Relaxed crystal structures

Y4RhAg (F-43m), relaxed in r2SCAN:
{"group": "F-43m", "cell": {"a": 13.496}, "sites": [["Y", "16e", 0.1023, 0.1023, 0.1023], ["Y", "24f", 0.3141, 0, 0], ["Y", "24g", 0.5617, 0.25, 0.25], ["Rh", "16e", 0.893, 0.893, 0.893], ["Ag", "16e", 0.3308, 0.3308, 0.3308]]}
